Relaxed structures: I41/amd YPO4(110) on I4/mmm Na2HgO2(001)

3 cells of YPO4(110) on 8 of Na2HgO2(001), with [1-10] along [110]; the film is strained by +4.9% and −2.4% in the plane and −0.6% along its normal. The learned potential PET-MAD placed the film on the substrate, for up to three pairs of terminations. DFT then relaxed up to 6 Å on each side of the interface, with the rest of the substrate held and the rest of the film rigid, and the same atoms of each slab alone.

The interface (24 Hg, 48 Na, 144 O, 24 P and 24 Y atoms), relaxed in r2SCAN+rVV10:
264
Lattice="-6.698 6.698 0 -3.349 -10.047 0 0 0 51.84" pbc="T T F"
Na -5.016 -8.373 6.592
Na -8.365 -5.023 6.592
Na -5.016 -5.023 6.592
Na -8.365 -1.674 6.592
Na -5.016 -1.674 6.592
Na -1.667 -1.674 6.592
Na -8.365 1.675 6.592
Na -5.016 1.675 6.592
O -6.688 -6.699 6.912
O -3.339 -6.699 6.912
O -10.037 -3.35 6.912
O -6.688 -3.35 6.912
O -3.339 -3.35 6.912
O -6.688 -0.001 6.912
O -3.339 -0.001 6.912
O -6.688 3.348 6.912
Hg -6.691 -6.695 8.905
Hg -3.343 -6.695 8.905
Hg -10.041 -3.346 8.905
Hg -6.691 -3.346 8.905
Hg -3.342 -3.346 8.905
Hg -6.691 0.003 8.905
Hg -3.342 0.003 8.905
Hg -6.692 3.352 8.905
O -3.352 -6.699 10.887
O -6.7 -3.35 10.887
O -3.352 -3.35 10.887
O -6.7 -0.001 10.887
O -3.352 -0.001 10.887
O -0.003 -0.001 10.887
O -6.7 3.348 10.887
O -3.352 3.348 10.887
Na -5.024 -5.023 11.248
Na -1.674 -5.024 11.248
Na -8.373 -1.674 11.248
Na -5.024 -1.674 11.248
Na -1.675 -1.674 11.248
Na -5.024 1.675 11.248
Na -1.674 1.675 11.248
Na -5.023 5.024 11.248
Na -3.349 -6.698 13.174
Na -6.698 -3.349 13.174
Na -3.349 -3.349 13.174
Na -6.698 0 13.174
Na -3.349 0 13.174
Na 0 0 13.174
Na -6.698 3.349 13.174
Na -3.349 3.349 13.174
O -5.024 -5.023 13.544
O -1.675 -5.023 13.544
O -8.373 -1.674 13.544
O -5.024 -1.674 13.544
O -1.675 -1.674 13.544
O -5.024 1.675 13.544
O -1.675 1.675 13.544
O -5.024 5.024 13.544
Hg -5.024 -5.023 15.539
Hg -1.674 -5.024 15.539
Hg -8.373 -1.674 15.539
Hg -5.024 -1.674 15.539
Hg -1.675 -1.674 15.539
Hg -5.024 1.675 15.539
Hg -1.674 1.675 15.539
Hg -5.023 5.024 15.539
O -5.024 -5.023 17.534
O -1.674 -5.024 17.534
O -8.373 -1.674 17.534
O -5.024 -1.674 17.534
O -1.675 -1.674 17.534
O -5.024 1.675 17.534
O -1.674 1.675 17.534
O -5.023 5.024 17.534
Na -3.349 -6.698 17.904
Na -6.698 -3.349 17.904
Na -3.349 -3.349 17.904
Na -6.698 0 17.904
Na -3.349 0 17.904
Na 0 0 17.904
Na -6.698 3.349 17.904
Na -3.349 3.349 17.904
Na -1.677 -1.676 19.805
Na -5.002 -5.024 19.911
Na -8.395 -1.688 19.91
Na -5.016 -1.684 19.901
Na -8.371 1.674 19.947
Na -5.037 5.026 19.897
O -6.699 -3.342 20.047
Na -1.681 1.681 19.953
O -3.351 -3.349 20.103
O -0.001 -0.004 20.094
Na -5.018 1.676 20.129
O -3.346 -6.702 20.21
O -3.377 0.033 20.169
O -6.672 3.309 20.178
O -3.367 3.363 21.09
O -6.67 -0.01 21.15
Hg -6.704 -3.39 22.013
Hg -3.296 -3.334 22.069
Hg -0.082 -0.029 22.056
Hg -3.293 -6.692 22.206
Hg -3.486 -0.01 22.154
Hg -6.587 3.316 22.165
Hg -6.592 -6.547 23.076
Hg -6.772 -0.25 23.128
O -6.707 -3.47 23.955
O -3.207 -3.316 24.015
O -0.196 -0.071 23.999
O -3.62 -0.051 24.122
O -6.487 3.318 24.137
O -3.203 -6.669 24.179
Na -1.694 -1.697 24.248
Na -4.725 -4.884 24.569
Na -8.65 -1.956 24.577
Na -8.454 -4.767 24.795
Na -5.013 -2.084 24.826
Na -5.029 1.651 24.811
Na -8.29 1.901 24.909
Na -1.869 1.302 24.979
O -6.445 -6.382 25.14
O -6.893 -0.551 25.181
O -5.115 -3.911 26.571
O -8.343 -3.039 26.551
O -2.537 -3.735 26.706
O -0.872 0.15 26.69
O -6.334 1.615 26.752
O -3.751 1.576 26.752
Y -6.213 -6.25 27.325
Y -7.21 -0.598 27.328
P -3.876 -3.929 27.45
P -9.576 -2.986 27.432
P -5.043 1.592 27.561
Y -1.701 -1.781 27.721
O -2.765 -8.293 28.149
O -3.992 -5.309 28.188
O -3.805 -2.668 28.394
O -5.208 0.259 28.375
O -4.877 2.921 28.378
O -6.308 5.819 28.403
O -5.485 -7.714 28.997
O -6.815 -4.733 28.974
O -6.632 -2.142 28.973
O -7.96 0.826 29.003
O -2.408 -0.256 29.094
O -7.694 3.412 29.106
Y -3.372 -6.805 29.827
P -6.723 -3.438 29.819
Y -4.531 -1.207 29.928
P -2.267 1.072 29.883
P -7.831 2.084 29.893
Y -5.563 4.372 29.931
O -4.31 -8.913 30.711
O -2.437 -4.681 30.721
O -8.006 -3.528 30.69
O -5.441 -3.351 30.69
O -3.551 1.009 30.735
O -6.545 2.148 30.739
O -4.88 -6.147 31.448
O -8.562 -0.745 31.448
O -2.989 -1.859 31.465
O -5.98 -0.572 31.484
O -4.114 3.731 31.484
O -7.103 5.016 31.468
P -6.163 -6.236 32.309
Y -3.932 -4.003 32.308
Y -9.514 -2.886 32.308
P -1.698 -1.771 32.309
P -7.279 -0.655 32.309
Y -5.049 1.579 32.308
O -6.064 -4.946 33.154
O -1.799 -3.062 33.152
O -7.38 -1.946 33.152
O -1.598 -0.48 33.154
O -7.18 0.636 33.154
O -2.915 2.52 33.152
O -3.472 -8.083 33.874
O -3.274 -5.502 33.875
O -8.856 -4.386 33.875
O -4.588 -2.501 33.874
O -4.391 0.08 33.875
O -5.705 3.081 33.874
P -3.374 -6.793 34.72
Y -6.72 -3.443 34.72
P -4.49 -1.211 34.72
Y -2.255 1.022 34.72
Y -7.837 2.138 34.72
P -5.607 4.371 34.72
O -4.664 -6.895 35.564
O -7.666 -5.574 35.564
O -5.781 -1.313 35.564
O -3.2 -1.109 35.564
O -8.782 0.008 35.564
O -6.897 4.269 35.564
O -5.221 -4.103 36.286
O -2.64 -3.903 36.286
O -8.222 -2.787 36.286
O -0.755 0.363 36.286
O -6.337 1.479 36.286
O -3.757 1.678 36.286
Y -6.165 -6.235 37.13
P -3.93 -4.004 37.131
P -9.512 -2.887 37.131
Y -1.7 -1.77 37.13
Y -7.281 -0.654 37.13
P -5.047 1.578 37.131
O -4.031 -5.295 37.974
O -3.831 -2.713 37.976
O -9.413 -1.597 37.976
O -5.148 0.287 37.974
O -4.947 2.869 37.976
O -6.264 5.869 37.974
O -5.507 -7.735 38.697
O -6.821 -4.734 38.697
O -6.623 -2.153 38.697
O -2.356 -0.268 38.697
O -7.937 0.848 38.697
O -7.74 3.429 38.697
Y -3.371 -6.792 39.542
P -6.723 -3.444 39.542
Y -4.487 -1.211 39.542
P -2.258 1.022 39.542
P -7.839 2.138 39.542
Y -5.604 4.371 39.542
O -4.318 -8.928 40.389
O -2.432 -4.659 40.388
O -8.013 -3.542 40.388
O -5.434 -3.346 40.389
O -3.548 0.923 40.388
O -6.55 2.235 40.389
O -4.875 -6.134 41.114
O -2.986 -1.871 41.114
O -8.568 -0.755 41.114
O -5.991 -0.553 41.114
O -4.103 3.711 41.114
O -7.108 5.029 41.114
P -6.163 -6.236 41.956
Y -3.933 -4.003 41.972
Y -9.515 -2.887 41.972
P -1.698 -1.77 41.956
P -7.28 -0.654 41.956
Y -5.049 1.578 41.972
O -6.09 -4.933 42.792
O -1.774 -3.072 42.792
O -7.356 -1.956 42.792
O -1.625 -0.468 42.792
O -7.207 0.648 42.792
O -2.891 2.509 42.792
O -3.385 -8.113 43.58
O -3.365 -5.474 43.581
O -8.947 -4.358 43.581
O -4.502 -2.532 43.58
O -4.482 0.108 43.581
O -5.618 3.05 43.58
Y -6.719 -3.443 44.302
Y -2.254 1.023 44.302
Y -7.835 2.139 44.302
P -3.375 -6.793 44.474
P -4.491 -1.211 44.474
P -5.607 4.37 44.474
O -4.664 -7.047 45.261
O -7.666 -5.426 45.259
O -5.781 -1.466 45.261
O -3.201 -0.961 45.259
O -8.783 0.156 45.259
O -6.897 4.116 45.261

The strained slab of I41/amd YPO4(110) alone (96 O, 24 P and 24 Y atoms), relaxed in r2SCAN+rVV10:
144
Lattice="-6.698 6.698 0 -3.349 -10.047 0 0 0 32" pbc="T T F"
O -5.218 -4.276 6.673
O -2.65 -3.726 6.673
O -8.232 -2.61 6.673
O -0.752 0.189 6.673
O -6.334 1.306 6.673
O -3.767 1.855 6.673
P -3.934 -4.001 7.465
P -9.516 -2.885 7.465
P -5.051 1.581 7.465
Y -6.167 -6.233 7.614
Y -1.701 -1.768 7.614
Y -7.283 -0.651 7.614
O -2.826 -8.266 8.355
O -3.927 -5.318 8.355
O -3.943 -2.684 8.355
O -5.043 0.264 8.355
O -5.059 2.897 8.354
O -6.159 5.845 8.355
O -5.539 -7.721 9.133
O -6.795 -4.745 9.133
O -6.655 -2.139 9.133
O -2.33 -0.28 9.133
O -7.912 0.836 9.133
O -7.771 3.443 9.133
Y -3.375 -6.792 9.957
P -6.725 -3.442 9.971
Y -4.492 -1.21 9.957
P -2.26 1.023 9.971
P -7.842 2.139 9.971
Y -5.608 4.372 9.957
O -4.321 -8.924 10.812
O -2.432 -4.659 10.812
O -8.014 -3.543 10.812
O -5.437 -3.342 10.812
O -3.549 0.923 10.812
O -6.553 2.24 10.812
O -4.876 -6.14 11.537
O -2.99 -1.862 11.536
O -8.572 -0.745 11.536
O -5.992 -0.558 11.537
O -4.106 3.72 11.536
O -7.108 5.024 11.537
P -6.166 -6.234 12.383
Y -3.935 -4 12.383
Y -9.517 -2.884 12.383
P -1.7 -1.768 12.383
P -7.282 -0.652 12.383
Y -5.051 1.581 12.383
O -6.066 -4.943 13.229
O -1.801 -3.06 13.227
O -7.383 -1.943 13.227
O -1.601 -0.478 13.229
O -7.183 0.638 13.229
O -2.917 2.522 13.227
O -3.474 -8.08 13.949
O -4.591 -2.499 13.949
O -5.707 3.083 13.949
O -3.277 -5.5 13.95
O -8.859 -4.383 13.95
O -4.393 0.082 13.95
P -3.377 -6.79 14.794
Y -6.723 -3.441 14.795
P -4.493 -1.208 14.794
Y -2.257 1.025 14.795
Y -7.839 2.141 14.795
P -5.609 4.373 14.794
O -4.667 -6.892 15.639
O -7.668 -5.572 15.639
O -5.783 -1.31 15.639
O -3.203 -1.106 15.639
O -8.785 0.01 15.639
O -6.9 4.271 15.639
O -5.223 -4.1 16.361
O -2.643 -3.901 16.361
O -8.225 -2.784 16.361
O -0.758 0.365 16.361
O -6.34 1.481 16.361
O -3.759 1.681 16.361
Y -6.168 -6.233 17.205
P -3.933 -4.001 17.206
P -9.515 -2.885 17.206
Y -1.702 -1.768 17.205
Y -7.284 -0.651 17.205
P -5.049 1.581 17.206
O -4.034 -5.292 18.049
O -5.15 0.289 18.049
O -6.267 5.871 18.049
O -3.833 -2.711 18.051
O -9.415 -1.594 18.051
O -4.95 2.871 18.051
O -5.51 -7.732 18.772
O -6.824 -4.731 18.771
O -6.626 -2.151 18.772
O -2.358 -0.266 18.771
O -7.94 0.85 18.771
O -7.742 3.431 18.772
Y -3.374 -6.79 19.617
P -6.726 -3.441 19.616
Y -4.49 -1.208 19.617
P -2.26 1.024 19.616
P -7.842 2.141 19.616
Y -5.606 4.374 19.617
O -4.32 -8.926 20.464
O -2.434 -4.656 20.462
O -8.016 -3.54 20.462
O -5.436 -3.344 20.464
O -3.55 0.926 20.462
O -6.553 2.238 20.464
O -4.878 -6.132 21.189
O -2.989 -1.869 21.189
O -8.571 -0.752 21.189
O -5.994 -0.55 21.189
O -4.105 3.713 21.189
O -7.11 5.032 21.189
P -6.166 -6.233 22.03
Y -3.936 -4.001 22.047
Y -9.517 -2.884 22.047
P -1.701 -1.768 22.03
P -7.282 -0.651 22.03
Y -5.052 1.581 22.047
O -6.093 -4.931 22.866
O -1.777 -3.07 22.867
O -7.359 -1.953 22.867
O -1.627 -0.465 22.866
O -7.209 0.651 22.866
O -2.893 2.512 22.867
O -3.388 -8.111 23.655
O -3.368 -5.471 23.656
O -8.95 -4.355 23.656
O -4.504 -2.529 23.655
O -4.484 0.11 23.656
O -5.621 3.052 23.655
Y -6.722 -3.44 24.377
Y -2.256 1.025 24.377
Y -7.838 2.142 24.377
P -3.377 -6.79 24.549
P -4.494 -1.209 24.549
P -5.61 4.373 24.549
O -4.667 -7.045 25.335
O -7.669 -5.424 25.334
O -5.783 -1.463 25.335
O -3.204 -0.958 25.334
O -8.785 0.158 25.334
O -6.899 4.118 25.335
